Relaxed point defects in CdHgZnMgTe4 (I-4)

Each is one defect in a periodic cell, named by the atoms that it adds and removes. Nearby atoms may have rearranged, and its site needn't be the most stable one. Unless it was free, the lattice is the bulk crystal's, which may come from another functional.

Mg in place of one Te atom (Cd6Hg6Mg7Te23Zn6, charge -2), relaxed in r2SCAN:
48
Lattice="3.212 -9.636 -6.4221 3.212 9.636 -6.4221 9.636 -3.212 6.4221" pbc="T T T"
Hg 6.608 -3.328 -9.73
Mg 9.624 0.019 -9.585
Hg 6.42 3.231 -9.592
Te 4.824 1.46 -8.05
Te 4.896 -4.926 -8.015
Te 7.881 -1.488 -8.003
Cd 9.657 -3.242 -6.603
Zn 6.495 -6.471 -6.531
Cd 16.025 -3.178 -6.362
Zn 12.709 0.027 -6.431
Cd 3.288 3.23 -6.446
Zn 6.444 0.218 -6.218
Cd 9.237 3.391 -5.908
Mg 8.882 0.685 -5.445
Te 4.959 -7.944 -4.889
Te 7.945 -4.866 -4.949
Te 4.867 -1.578 -4.909
Te 11.022 -1.368 -4.902
Te 5.165 4.673 -4.9
Te 14.316 -4.825 -4.807
Mg 7.128 2.827 -3.835
Mg 6.444 -3.189 -3.272
Mg 12.671 -3.089 -3.292
Hg 9.569 -6.469 -3.219
Hg 3.311 0.001 -3.115
Mg 12.829 3.189 -3.11
Hg 8.464 0.738 -2.716
Te 4.951 1.792 -1.687
Te 8.091 4.615 -1.67
Te 4.786 -4.651 -1.604
Te 11.184 -4.733 -1.578
Te 11.164 -11.064 -1.505
Te 1.649 -1.672 -1.489
Te 11.191 1.653 -1.499
Te 7.92 -8 -1.43
Te 8.066 -1.869 -1.437
Cd 12.815 -6.481 0.006
Zn 3.228 -3.213 -0.011
Cd 6.384 -0.039 -0.013
Zn 9.713 3.264 -0.022
Zn 9.736 -3.229 0.086
Te 8.131 1.663 1.533
Te 11.071 -8.109 1.573
Te 8.246 -4.722 1.629
Te 4.704 -1.657 1.607
Te 11.236 -1.641 1.592
Mg 9.639 -0.003 3.185
Hg 6.483 -3.221 3.263

Mg in place of one Te atom (Cd6Hg6Mg7Te23Zn6, charge -4), loosely relaxed in r2SCAN:
48
Lattice="3.212 -9.636 -6.4221 3.212 9.636 -6.4221 9.636 -3.212 6.4221" pbc="T T T"
Hg 6.524 -3.297 -9.62
Mg 9.678 0.033 -9.55
Te 4.847 -4.942 -7.954
Te 7.992 -1.553 -8.005
Te 4.879 1.45 -8.028
Zn 12.711 -0.033 -6.46
Zn 6.97 0.499 -6.509
Cd 3.305 3.196 -6.465
Zn 6.44 -6.448 -6.403
Cd 9.648 -3.219 -6.395
Cd 3.165 -3.231 -6.33
Cd 8.441 2.537 -5.596
Te 14.42 -4.909 -4.854
Te 7.875 -4.839 -4.854
Te 11.492 -1.751 -4.885
Te 4.965 -1.495 -4.928
Te 4.994 4.871 -4.916
Te 4.899 -7.939 -4.807
Hg 9.83 0.644 -3.984
Mg 7.166 0.339 -3.839
Mg 6.755 3.254 -3.446
Mg 12.872 -3.337 -3.169
Mg 6.324 -3.216 -3.167
Hg 3.297 0.012 -3.197
Hg 9.419 -6.673 -3.083
Hg 3.158 -6.277 -3.121
Te 8.124 -1.689 -1.656
Te 11.197 -11.073 -1.597
Te 1.641 -1.631 -1.562
Te 4.868 1.822 -1.613
Te 11.144 -4.791 -1.538
Te 4.806 -4.731 -1.461
Te 11.279 1.715 -1.502
Te 8.139 4.742 -1.523
Te 7.771 -8.038 -1.223
Zn 3.241 -3.168 -0.056
Cd 6.494 -0.019 -0.075
Cd 12.829 -12.777 0.032
Zn 9.571 -3.268 0.026
Zn 9.718 3.205 -0.013
Te 8.015 -4.871 1.412
Te 11.18 -1.673 1.513
Te 8.165 1.671 1.524
Te 11.017 -8.093 1.566
Te 4.74 -1.59 1.55
Hg 6.538 -3.276 3.141
Mg 9.681 0.008 3.141
Mg 9.548 -6.338 3.198

Mg in place of one Te atom (Cd6Hg6Mg7Te23Zn6, charge +1, atomic moments summing to 0.4 μB), loosely relaxed in r2SCAN:
48
Lattice="3.212 -9.636 -6.4221 3.212 9.636 -6.4221 9.636 -3.212 6.4221" pbc="T T T"
Hg 6.255 -3.481 -9.83
Te 4.821 1.584 -7.992
Te 4.867 -4.91 -7.876
Te 8.033 -1.451 -7.874
Zn 5.93 -0.37 -6.749
Zn 6.465 -6.439 -6.381
Zn 12.896 -0.098 -6.391
Cd 3.263 9.608 -6.397
Cd 9.714 -3.28 -6.273
Cd 9.646 3.192 -6.254
Mg 9.438 0.297 -6.084
Te 5.01 4.778 -4.862
Te 4.924 -7.961 -4.85
Te 7.897 -4.862 -4.802
Te 14.344 -4.815 -4.808
Te 11.227 -1.402 -4.761
Te 4.878 -1.583 -4.749
Hg 8.553 1.308 -3.462
Hg 9.814 -6.312 -3.327
Mg 6.47 -9.589 -3.237
Hg 3.274 -6.34 -3.231
Mg 12.763 -3.168 -3.165
Hg 3.128 0.08 -3.154
Hg 9.656 6.428 -3.178
Mg 6.449 3.184 -3.051
Mg 12.795 3.21 -3.131
Mg 6.489 -3.19 -3.049
Te 8.21 -1.527 -1.706
Te 11.08 1.67 -1.617
Te 11.234 -11.175 -1.514
Te 8.178 -8.141 -1.549
Te 11.165 -4.682 -1.476
Te 1.685 -1.743 -1.514
Te 4.768 1.672 -1.478
Te 8.126 4.736 -1.483
Te 4.798 -4.764 -1.447
Zn 9.523 -3.096 -0.057
Zn 3.254 -3.199 0.038
Cd 6.491 -0.107 -0.016
Cd 12.736 0.058 0.011
Zn 9.729 3.195 0.019
Cd 12.783 -6.425 0.087
Te 8.169 1.632 1.544
Te 11.092 -8.095 1.605
Te 8.152 -4.722 1.579
Te 4.738 -1.663 1.593
Te 11.099 -1.643 1.571
Mg 9.637 0.014 3.267

Mg in place of one Te atom (Cd6Hg6Mg7Te23Zn6, charge -1, atomic moments summing to 0.5 μB), relaxed in r2SCAN:
48
Lattice="3.212 -9.636 -6.4221 3.212 9.636 -6.4221 9.636 -3.212 6.4221" pbc="T T T"
Cd 6.407 0.034 -12.811
Hg 6.497 -3.336 -9.745
Te 4.836 1.528 -8.06
Te 4.903 -4.921 -7.978
Te 7.974 -1.525 -8.047
Zn 6.522 -6.444 -6.494
Cd 9.687 -3.253 -6.499
Zn 6.357 0.007 -6.514
Cd 3.233 -3.202 -6.402
Zn 12.741 0.041 -6.438
Cd 3.247 3.218 -6.381
Cd 9.173 3.24 -6.096
Mg 8.849 0.564 -5.48
Te 4.962 -7.936 -4.906
Te 7.966 -4.867 -4.9
Te 4.933 -1.516 -4.86
Te 11.058 -1.337 -4.878
Te 5.136 4.713 -4.867
Te 14.328 -4.804 -4.806
Mg 6.997 2.918 -3.589
Mg 12.68 -3.089 -3.257
Mg 6.458 -9.575 -3.206
Hg 9.649 -6.466 -3.21
Hg 3.23 -6.358 -3.247
Mg 6.485 -3.184 -3.229
Hg 3.274 0.052 -3.082
Mg 12.798 3.186 -3.139
Hg 8.486 0.792 -2.739
Te 4.766 -4.641 -1.615
Te 4.951 1.792 -1.643
Te 8.122 4.66 -1.61
Te 11.161 -11.08 -1.51
Te 7.973 -7.999 -1.471
Te 11.191 -4.711 -1.54
Te 8.113 -1.829 -1.452
Te 1.641 -1.688 -1.514
Te 11.192 1.645 -1.493
Zn 3.221 -3.206 -0.013
Cd 6.415 -0.056 -0.003
Zn 9.728 3.246 -0.002
Zn 9.652 -3.279 0.114
Te 11.096 -8.059 1.536
Te 8.16 1.656 1.535
Te 8.112 -4.818 1.583
Te 4.705 -1.658 1.591
Te 11.185 -1.681 1.608
Hg 6.485 -3.21 3.238
Mg 9.641 -0.001 3.214

Hg in place of one Te atom (Cd6Hg7Mg6Te23Zn6, charge +2), relaxed in r2SCAN:
48
Lattice="3.212 -9.636 -6.4221 3.212 9.636 -6.4221 9.636 -3.212 6.4221" pbc="T T T"
Hg 6.393 -3.271 -9.637
Mg 9.588 0 -9.637
Te 4.844 1.546 -7.979
Te 4.88 -4.939 -7.946
Te 7.983 -1.537 -7.95
Zn 6.044 -0.37 -6.728
Zn 6.419 -6.457 -6.409
Cd 9.583 -3.299 -6.375
Cd 3.191 3.218 -6.367
Zn 6.419 6.438 -6.398
Te 4.907 -8.019 -4.901
Te 11.312 -1.565 -4.915
Te 4.948 4.846 -4.87
Te 7.896 -4.931 -4.835
Te 14.344 -4.889 -4.836
Te 4.842 -1.564 -4.81
Hg 7.811 1.354 -4.77
Hg 3.252 -6.47 -3.282
Hg 9.641 -6.435 -3.177
Mg 6.387 -3.255 -3.229
Mg 12.826 -3.212 -3.218
Hg 3.077 0.03 -3.173
Hg 9.581 6.53 -3.151
Mg 6.279 3.34 -3.022
Hg 9.979 -0.313 -2.835
Te 11.19 -11.132 -1.512
Te 8.067 -8.191 -1.527
Te 4.711 -4.75 -1.532
Te 11.178 -4.717 -1.541
Te 8.018 -1.752 -1.511
Te 1.64 -1.743 -1.528
Te 4.737 1.643 -1.532
Te 11.193 1.766 -1.497
Te 8.106 4.715 -1.528
Cd 6.744 -6.135 -0.259
Zn 9.679 -9.623 0.027
Cd 12.814 -6.465 -0.018
Zn 9.656 -3.24 0.021
Cd 12.815 6.38 0.009
Cd 6.412 0.003 0.064
Zn 9.586 3.213 0.084
Te 11.103 -1.641 1.549
Te 11.14 -8.095 1.577
Te 8.129 -4.706 1.643
Te 4.684 -1.654 1.57
Te 8.108 1.65 1.593
Mg 9.646 -6.433 3.2
Mg 9.625 0.007 3.239

Hg in place of one Te atom (Cd6Hg7Mg6Te23Zn6, charge -2), relaxed in r2SCAN:
48
Lattice="3.212 -9.636 -6.4221 3.212 9.636 -6.4221 9.636 -3.212 6.4221" pbc="T T T"
Cd 6.445 -0.008 -12.787
Hg 6.604 -3.398 -9.734
Mg 9.655 0.029 -9.547
Hg 6.437 3.226 -9.547
Te 4.744 1.409 -8.167
Te 4.904 -4.958 -8.012
Te 7.93 -1.585 -8.045
Zn 6.455 -6.461 -6.451
Zn 6.215 -0.144 -6.542
Cd 3.297 3.202 -6.518
Cd 9.69 -3.149 -6.412
Zn 12.713 -0.057 -6.344
Cd 9.643 3.414 -6.007
Hg 7.769 1.556 -5.611
Te 7.973 -4.902 -4.92
Te 4.823 -1.666 -4.914
Te 5.157 4.662 -4.923
Te 4.956 -7.965 -4.841
Te 14.402 -4.909 -4.821
Te 11.067 -1.358 -4.774
Mg 12.662 -3.167 -3.439
Mg 6.477 -3.21 -3.275
Mg 6.801 3.038 -3.254
Hg 9.613 -6.555 -3.22
Hg 3.295 0.008 -3.183
Mg 12.899 3.185 -3.112
Hg 8.444 0.891 -2.842
Te 11.217 -4.762 -1.626
Te 4.848 -4.672 -1.597
Te 8.149 -1.806 -1.552
Te 11.21 1.636 -1.581
Te 4.863 1.725 -1.562
Te 11.216 -11.085 -1.462
Te 1.724 -1.697 -1.483
Te 8.162 4.742 -1.501
Te 8.034 -8.047 -1.438
Cd 12.774 -6.533 -0.034
Zn 3.315 -3.237 -0.006
Zn 9.776 -3.206 -0.024
Cd 6.476 -0.105 -0.015
Zn 9.788 3.192 -0.024
Te 11.254 -1.634 1.547
Te 8.194 1.624 1.509
Te 11.1 -8.136 1.585
Te 4.738 -1.657 1.622
Te 8.363 -4.627 1.682
Mg 9.657 -0.041 3.192
Hg 6.506 -3.179 3.281

Hg in place of one Te atom (Cd6Hg7Mg6Te23Zn6, charge -4), relaxed in r2SCAN:
48
Lattice="3.212 -9.636 -6.4221 3.212 9.636 -6.4221 9.636 -3.212 6.4221" pbc="T T T"
Cd 6.451 -0.011 -12.796
Hg 6.438 -3.33 -9.652
Hg 6.268 3.397 -9.457
Te 8.073 -1.641 -8.062
Te 4.853 1.439 -7.99
Te 4.813 -4.913 -7.904
Zn 7.004 0.361 -6.656
Zn 12.826 -0.124 -6.472
Cd 3.285 3.169 -6.383
Cd 9.69 -3.26 -6.347
Zn 6.253 -6.421 -6.223
Cd 3.219 -3.134 -6.235
Cd 8.911 2.328 -6.214
Te 5.071 -1.403 -4.979
Te 11.473 -1.701 -4.875
Te 5.012 4.881 -4.893
Te 14.375 -4.896 -4.825
Te 7.842 -4.826 -4.821
Te 4.788 -7.979 -4.675
Hg 6.945 1.329 -4.259
Hg 9.632 0.565 -3.902
Mg 6.507 -9.645 -3.179
Hg 9.615 -6.523 -3.23
Mg 6.369 -3.09 -3.165
Hg 3.324 -0.021 -3.246
Mg 12.768 3.234 -3.208
Mg 12.821 -3.301 -3.149
Mg 6.204 3.368 -2.89
Te 8.222 -1.672 -1.656
Te 11.241 -11.193 -1.601
Te 1.665 -1.691 -1.564
Te 8.073 -8.13 -1.457
Te 11.143 -4.772 -1.486
Te 4.838 -4.713 -1.494
Te 11.299 1.656 -1.491
Te 8.165 4.702 -1.492
Te 4.596 1.73 -1.298
Zn 3.282 -3.183 -0.06
Cd 6.547 -0.051 -0.12
Zn 9.481 -3.262 0.035
Zn 9.771 3.145 -0.005
Te 7.992 -4.969 1.413
Te 11.045 -8.098 1.54
Te 4.779 -1.625 1.519
Te 8.225 1.606 1.503
Te 11.151 -1.696 1.557
Hg 6.514 -3.32 3.094
Mg 9.696 -0.018 3.201

Cd in place of one Te atom (Cd7Hg6Mg6Te23Zn6, charge +2), relaxed in r2SCAN:
48
Lattice="3.212 -9.636 -6.4221 3.212 9.636 -6.4221 9.636 -3.212 6.4221" pbc="T T T"
Hg 6.412 -3.255 -9.672
Mg 9.596 0.025 -9.636
Te 4.889 -4.926 -7.974
Te 7.986 -1.535 -7.975
Te 4.837 1.559 -7.997
Zn 6.071 -0.324 -6.754
Zn 6.407 -6.433 -6.422
Cd 9.576 -3.275 -6.376
Zn 12.872 0.007 -6.389
Cd 3.207 3.226 -6.36
Te 4.914 -8.009 -4.912
Te 11.296 -1.552 -4.903
Te 4.969 4.853 -4.881
Te 7.905 -4.927 -4.844
Te 14.347 -4.871 -4.849
Te 4.841 -1.578 -4.844
Cd 7.343 0.744 -4.244
Hg 3.271 -6.47 -3.27
Hg 9.672 -6.438 -3.207
Mg 6.399 -3.253 -3.241
Mg 12.82 -3.209 -3.224
Hg 3.114 0.039 -3.175
Hg 9.583 6.521 -3.163
Mg 6.33 3.348 -3.044
Hg 9.901 -0.199 -2.921
Te 8.099 -8.174 -1.551
Te 4.728 -4.726 -1.55
Te 11.183 -11.131 -1.512
Te 11.181 -4.711 -1.547
Te 1.662 -1.73 -1.531
Te 8.03 -1.75 -1.511
Te 4.752 1.679 -1.536
Te 11.208 1.769 -1.497
Te 8.11 4.745 -1.514
Cd 6.825 -6.062 -0.332
Cd 12.783 -6.501 -0.041
Zn 3.236 -3.183 0.023
Zn 9.684 -3.222 0.033
Cd 12.823 6.39 -0.006
Cd 6.417 0.013 0.058
Zn 9.606 3.225 0.058
Te 11.135 -8.108 1.587
Te 8.159 -4.681 1.641
Te 4.694 -1.637 1.572
Te 11.126 -1.625 1.559
Te 8.133 1.651 1.567
Mg 9.66 -6.428 3.206
Mg 9.617 0.004 3.243

Cd in place of one Te atom (Cd7Hg6Mg6Te23Zn6, charge -2), relaxed in r2SCAN:
48
Lattice="3.212 -9.636 -6.4221 3.212 9.636 -6.4221 9.636 -3.212 6.4221" pbc="T T T"
Cd 6.444 -0.015 -12.793
Hg 6.631 -3.391 -9.733
Mg 9.651 0.022 -9.557
Hg 6.425 3.23 -9.544
Te 4.751 1.404 -8.16
Te 4.901 -4.947 -8.014
Te 7.918 -1.563 -8.038
Zn 6.245 -0.094 -6.487
Cd 3.296 3.19 -6.515
Zn 6.425 -6.441 -6.425
Cd 9.679 -3.127 -6.416
Zn 12.716 -0.058 -6.36
Cd 9.677 3.363 -6.069
Cd 7.883 1.505 -5.519
Te 7.972 -4.888 -4.923
Te 4.814 -1.67 -4.928
Te 5.169 4.639 -4.923
Te 4.94 -7.968 -4.836
Te 14.404 -4.905 -4.815
Te 11.064 -1.34 -4.783
Mg 12.662 -3.151 -3.443
Hg 9.635 -6.537 -3.254
Mg 6.47 -3.198 -3.285
Hg 3.275 -0.028 -3.192
Mg 6.718 3.051 -3.144
Mg 12.885 3.181 -3.136
Hg 8.439 0.938 -2.796
Te 4.862 -4.679 -1.609
Te 11.213 -4.748 -1.635
Te 8.144 -1.783 -1.571
Te 11.209 1.635 -1.583
Te 11.215 -11.097 -1.473
Te 8.072 -8.057 -1.491
Te 1.713 -1.727 -1.48
Te 4.81 1.701 -1.525
Te 8.165 4.76 -1.486
Cd 12.761 -6.529 -0.043
Zn 3.331 -3.259 -0.01
Zn 9.764 -3.191 -0.038
Cd 6.473 -0.11 -0.004
Zn 9.8 3.202 -0.025
Te 11.248 -1.64 1.548
Te 8.208 1.622 1.494
Te 11.097 -8.139 1.574
Te 8.353 -4.635 1.647
Te 4.734 -1.67 1.619
Mg 9.659 -0.039 3.195
Hg 6.513 -3.195 3.257

Cd in place of one Te atom (Cd7Hg6Mg6Te23Zn6, charge -4), relaxed in r2SCAN:
48
Lattice="3.212 -9.636 -6.4221 3.212 9.636 -6.4221 9.636 -3.212 6.4221" pbc="T T T"
Cd 6.41 0 -12.8
Hg 6.535 -3.281 -9.572
Mg 9.667 -0.053 -9.578
Hg 6.244 3.279 -9.55
Te 4.821 -4.956 -7.912
Te 7.981 -1.525 -7.92
Te 4.904 1.43 -7.917
Zn 12.736 -0.137 -6.473
Zn 7.312 0.763 -6.491
Cd 3.232 3.205 -6.457
Zn 6.369 6.397 -6.451
Zn 6.374 -6.472 -6.352
Cd 9.676 -3.222 -6.377
Cd 3.168 -3.219 -6.288
Cd 8.255 3.167 -5.647
Te 4.963 -1.509 -4.952
Te 4.86 -7.989 -4.771
Te 7.902 -4.887 -4.84
Te 14.394 -4.916 -4.812
Te 11.395 -1.686 -4.802
Te 4.952 4.791 -4.837
Hg 10.174 1.252 -4.639
Cd 7.504 0.436 -3.809
Mg 6.634 3.107 -3.287
Hg 9.699 6.28 -3.272
Hg 9.553 -6.602 -3.156
Mg 12.884 -3.267 -3.162
Mg 6.387 -3.15 -3.211
Hg 3.291 -0.126 -3.177
Mg 12.629 3.16 -3.195
Te 11.197 -11.182 -1.588
Te 4.712 -4.648 -1.619
Te 1.555 -1.74 -1.561
Te 8.174 -1.689 -1.638
Te 7.985 -8.127 -1.452
Te 11.17 -4.775 -1.542
Te 11.092 1.581 -1.502
Te 4.748 1.739 -1.513
Te 8.111 4.686 -1.486
Cd 6.465 -0.079 -0.072
Zn 9.601 -3.231 0.026
Zn 9.721 3.184 0.035
Te 8.053 -4.849 1.402
Te 10.988 -8.111 1.537
Te 4.708 -1.687 1.536
Te 11.186 -1.713 1.576
Te 8.151 1.619 1.554
Mg 9.67 -0.042 3.199

Cd in place of one Te atom (Cd7Hg6Mg6Te23Zn6, charge -1, atomic moments summing to 0.5 μB), relaxed in r2SCAN:
48
Lattice="3.212 -9.636 -6.4221 3.212 9.636 -6.4221 9.636 -3.212 6.4221" pbc="T T T"
Cd 6.447 -0.03 -12.806
Hg 6.572 -3.384 -9.722
Mg 9.647 0.01 -9.609
Hg 6.424 3.228 -9.609
Te 4.763 1.464 -8.128
Te 4.898 -4.94 -7.996
Te 7.975 -1.587 -8.048
Zn 6.25 -0.133 -6.641
Zn 6.426 -6.427 -6.415
Cd 3.247 3.176 -6.438
Cd 9.713 -3.123 -6.349
Zn 12.77 -0.089 -6.344
Cd 7.936 1.477 -5.537
Te 4.933 -7.97 -4.851
Te 7.969 -4.881 -4.899
Te 4.899 -1.59 -4.903
Te 5.143 4.641 -4.875
Te 14.401 -4.892 -4.803
Te 11.093 -1.304 -4.747
Mg 12.676 -3.14 -3.4
Hg 9.687 -6.475 -3.26
Mg 6.502 -3.178 -3.248
Hg 3.244 -0.029 -3.174
Mg 12.863 3.165 -3.158
Mg 6.634 3.063 -3.034
Hg 8.498 1.014 -2.795
Te 8.146 -8.136 -1.572
Te 4.816 -4.668 -1.62
Te 11.215 -4.722 -1.592
Te 8.168 -1.734 -1.57
Te 11.212 -11.136 -1.488
Te 1.695 -1.751 -1.498
Te 11.216 1.638 -1.55
Te 4.779 1.667 -1.481
Te 8.159 4.763 -1.451
Cd 12.824 -6.466 -0.023
Cd 6.537 -6.317 -0.014
Zn 3.286 -3.258 0.022
Zn 9.693 -3.217 -0.006
Cd 6.475 -0.117 0.016
Zn 9.791 3.2 -0.002
Te 11.126 -8.105 1.544
Te 8.2 1.625 1.509
Te 8.228 -4.733 1.601
Te 4.731 -1.689 1.608
Te 11.191 -1.681 1.58
Mg 9.643 -0.031 3.215
Hg 6.484 -3.214 3.256

Cd in place of one Te atom (Cd7Hg6Mg6Te23Zn6, charge -3, atomic moments summing to 0.5 μB), relaxed in r2SCAN:
48
Lattice="3.212 -9.636 -6.4221 3.212 9.636 -6.4221 9.636 -3.212 6.4221" pbc="T T T"
Cd 6.431 0.002 -12.796
Hg 6.5 -3.37 -9.672
Mg 9.677 -0.041 -9.615
Hg 6.292 3.338 -9.535
Te 8.006 -1.632 -8.042
Te 4.803 1.422 -8.03
Te 4.82 -4.929 -7.926
Zn 6.713 0.196 -6.528
Cd 8.481 2.17 -6.486
Cd 9.705 -3.213 -6.377
Zn 12.702 -0.094 -6.419
Cd 3.306 3.152 -6.365
Zn 6.333 -6.433 -6.32
Te 4.967 -1.51 -4.934
Te 14.375 -4.874 -4.801
Te 7.892 -4.846 -4.85
Te 11.199 -1.48 -4.771
Te 5.101 4.724 -4.821
Te 4.849 -7.967 -4.747
Hg 10.039 1.715 -4.171
Cd 7.431 0.526 -3.883
Mg 12.727 -3.202 -3.282
Hg 9.551 -6.5 -3.178
Hg 3.301 -0.024 -3.164
Mg 12.781 3.28 -3.165
Mg 6.4 -3.18 -3.142
Mg 6.6 3.056 -3.118
Te 8.174 -1.614 -1.678
Te 11.178 -11.148 -1.524
Te 7.992 -8.112 -1.489
Te 4.814 -4.771 -1.485
Te 11.139 -4.72 -1.548
Te 1.687 -1.714 -1.499
Te 8.162 4.705 -1.5
Te 11.297 1.689 -1.4
Te 4.717 1.765 -1.429
Cd 6.474 -0.063 -0.06
Zn 3.272 -3.253 0.01
Zn 9.578 -3.164 0.012
Zn 9.735 3.196 0.046
Cd 12.781 -6.399 0.075
Te 8.119 -4.83 1.414
Te 11.017 -8.079 1.553
Te 4.768 -1.683 1.567
Te 11.166 -1.675 1.594
Te 8.143 1.647 1.554
Hg 6.58 -3.322 3.151
Mg 9.629 -0.016 3.224

Zn in place of one Te atom (Cd6Hg6Mg6Te23Zn7, charge -2), relaxed in r2SCAN:
48
Lattice="3.212 -9.636 -6.4221 3.212 9.636 -6.4221 9.636 -3.212 6.4221" pbc="T T T"
Cd 6.439 -0.003 -12.793
Hg 6.623 -3.368 -9.706
Mg 9.655 0.02 -9.566
Hg 6.417 3.237 -9.557
Te 4.792 1.418 -8.118
Te 4.906 -4.953 -8.013
Te 7.945 -1.556 -8.021
Cd 3.279 3.187 -6.509
Zn 6.455 -6.453 -6.447
Cd 9.696 -3.143 -6.412
Zn 6.364 -0.018 -6.419
Zn 12.704 -0.047 -6.362
Cd 9.531 3.305 -6.054
Zn 7.879 1.502 -5.476
Te 7.975 -4.895 -4.918
Te 4.86 -1.635 -4.929
Te 5.146 4.654 -4.911
Te 4.95 -7.961 -4.847
Te 14.403 -4.903 -4.813
Te 11.08 -1.351 -4.767
Mg 12.696 -3.138 -3.4
Mg 6.473 -3.197 -3.275
Hg 9.624 -6.536 -3.217
Hg 3.291 -0.029 -3.193
Mg 6.773 3.038 -3.217
Mg 12.865 3.179 -3.139
Hg 8.467 0.871 -2.953
Te 4.842 -4.67 -1.607
Te 11.217 -4.744 -1.622
Te 8.146 -1.77 -1.569
Te 11.188 1.628 -1.58
Te 4.852 1.708 -1.561
Te 11.198 -11.097 -1.476
Te 8.035 -8.052 -1.469
Te 1.697 -1.713 -1.496
Te 8.168 4.74 -1.502
Cd 12.795 -6.502 -0.032
Zn 3.297 -3.251 -0.016
Zn 9.738 -3.205 -0.027
Cd 6.472 -0.102 -0.009
Zn 9.785 3.194 -0.015
Te 8.189 1.626 1.514
Te 11.101 -8.124 1.561
Te 8.294 -4.691 1.604
Te 4.731 -1.672 1.609
Te 11.229 -1.656 1.555
Hg 6.523 -3.206 3.241
Mg 9.652 -0.04 3.199

Zn in place of one Te atom (Cd6Hg6Mg6Te23Zn7, charge +1, atomic moments summing to 0.6 μB), relaxed in r2SCAN:
48
Lattice="3.212 -9.636 -6.4221 3.212 9.636 -6.4221 9.636 -3.212 6.4221" pbc="T T T"
Hg 6.424 -3.322 -9.681
Mg 9.599 -0.029 -9.65
Te 4.803 1.527 -8.07
Te 4.898 -4.958 -7.954
Te 7.972 -1.577 -8.015
Zn 6.256 -0.099 -6.659
Zn 6.445 -6.458 -6.405
Zn 12.868 -0.073 -6.368
Cd 3.207 3.159 -6.408
Cd 3.23 9.579 -6.416
Cd 9.634 -3.176 -6.33
Zn 7.853 0.902 -5.075
Te 4.923 -8.003 -4.888
Te 7.929 -4.902 -4.852
Te 4.919 -1.562 -4.905
Te 5.001 4.791 -4.912
Te 14.37 -4.871 -4.82
Te 11.252 -1.448 -4.806
Hg 3.21 -6.454 -3.286
Mg 12.756 -3.206 -3.265
Hg 9.656 -6.451 -3.208
Mg 6.452 -3.182 -3.224
Hg 3.204 -0.036 -3.242
Hg 9.529 0.424 -3.22
Hg 9.619 6.466 -3.177
Mg 6.231 3.451 -2.878
Te 8.104 -8.224 -1.559
Te 4.76 -4.731 -1.588
Te 8.149 -1.667 -1.616
Te 11.21 -11.166 -1.513
Te 11.177 -4.727 -1.545
Te 1.708 -1.737 -1.538
Te 4.771 1.617 -1.51
Te 11.255 1.776 -1.47
Te 8.139 4.755 -1.458
Cd 6.83 -6.095 -0.35
Cd 12.843 -6.451 -0.029
Zn 3.273 -3.213 0.018
Zn 9.663 -3.159 -0.031
Cd 6.509 -0.07 0.017
Zn 9.666 3.205 0.087
Te 11.138 -8.083 1.533
Te 8.187 -4.697 1.603
Te 4.734 -1.662 1.561
Te 11.146 -1.66 1.572
Te 8.148 1.633 1.578
Mg 9.677 -6.428 3.22
Mg 9.64 -0.02 3.247

One interstitial Zn atom (Cd12Hg12Mg12Te48Zn13, charge +2), relaxed in r2SCAN:
97
Lattice="-9.636 -9.636 -6.4221 9.636 -9.636 -6.4221 6.424 -6.424 12.8442" pbc="T T T"
Te 1.767 -17.64 -11.313
Hg -0.231 -16.346 -9.893
Te 1.541 -20.792 -7.966
Te -4.888 -14.351 -7.956
Te 1.558 -14.356 -7.943
Zn 3.202 -12.846 -6.48
Cd 3.194 -16.239 -6.421
Zn -0.121 -12.849 -6.416
Zn 6.524 -12.844 -6.416
Cd -3.24 -9.636 -6.398
Te 4.923 -20.844 -4.868
Te 4.853 -14.362 -4.882
Te -4.929 -11.315 -4.862
Te 1.557 -11.331 -4.886
Te -1.49 -7.999 -4.872
Te 1.475 -17.762 -4.825
Te -1.525 -14.401 -4.841
Te 7.937 -11.295 -4.84
Te 4.939 -7.933 -4.815
Hg 3.234 -19.312 -3.197
Mg -0.039 -16.081 -3.205
Mg 6.421 -16.103 -3.181
Hg -3.251 -12.852 -3.177
Hg 9.656 -12.882 -3.201
Mg -6.418 -9.685 -3.186
Mg -0.021 -9.616 -3.172
Mg 6.44 -9.627 -3.2
Hg -3.191 -6.448 -3.219
Hg 3.172 -6.398 -3.172
Hg 3.204 -12.849 -2.921
Te 8.055 -14.561 -1.557
Te -1.656 -11.158 -1.553
Te -4.734 -8.17 -1.57
Te 4.767 -23.983 -1.486
Te -1.676 -17.569 -1.533
Te 4.739 -17.564 -1.547
Te 1.592 -14.606 -1.495
Te 4.809 -11.093 -1.492
Te 1.653 -8.146 -1.541
Te 8.071 -8.135 -1.488
Te -1.659 -4.739 -1.546
Zn 3.18 -22.45 0.014
Cd 6.434 -19.262 -0.028
Zn 3.207 -16.078 0.029
Zn 9.596 -16.088 -0.022
Cd 6.435 -12.872 0.044
Cd 12.835 -12.854 0.012
Zn -3.2 -9.663 0.006
Zn 9.652 -9.676 0.016
Zn 3.192 -9.617 0.031
Cd -0.001 -6.444 0.025
Cd 6.381 -6.401 0.036
Zn 3.201 -3.218 0.016
Cd 0.03 -0.046 0.008
Cd -0.036 -12.84 0.062
Te 4.698 -20.888 1.549
Te 11.068 -14.495 1.54
Te 1.696 -17.615 1.564
Te 8.105 -17.605 1.55
Te -1.738 -14.522 1.578
Te 4.691 -14.506 1.557
Te 1.7 -11.18 1.564
Te 8.122 -11.18 1.565
Te -1.738 -8.085 1.553
Te 4.708 -8.089 1.572
Te 1.707 -4.777 1.554
Hg 13.081 -15.789 2.953
Mg 9.63 -19.281 3.126
Mg 3.173 -19.262 3.244
Hg -0.009 -16.059 3.218
Hg 6.391 -16.059 3.197
Mg -3.218 -12.848 3.233
Mg 3.2 -12.841 3.221
Mg 9.618 -12.819 3.236
Hg -0.017 -9.63 3.216
Hg 6.41 -9.637 3.232
Mg 3.203 -6.425 3.225
Te 4.85 -17.753 4.873
Te 11.267 -17.768 4.9
Te 1.551 -14.36 4.869
Te 7.925 -14.326 4.852
Te -1.554 -11.346 4.875
Te 4.862 -11.344 4.879
Te 11.281 -11.34 4.885
Te 1.529 -7.925 4.871
Te 4.854 -4.935 4.897
Cd 9.643 -15.879 6.425
Zn 0.026 -12.83 6.386
Zn 6.403 -12.829 6.438
Cd 3.175 -9.647 6.397
Cd 9.619 -9.633 6.441
Zn 6.42 -6.424 6.428
Te 1.516 -11.322 7.976
Te 7.913 -11.299 7.982
Te 4.928 -8.026 7.963
Mg 6.439 -9.653 9.667
Te 8.095 -8.147 11.298
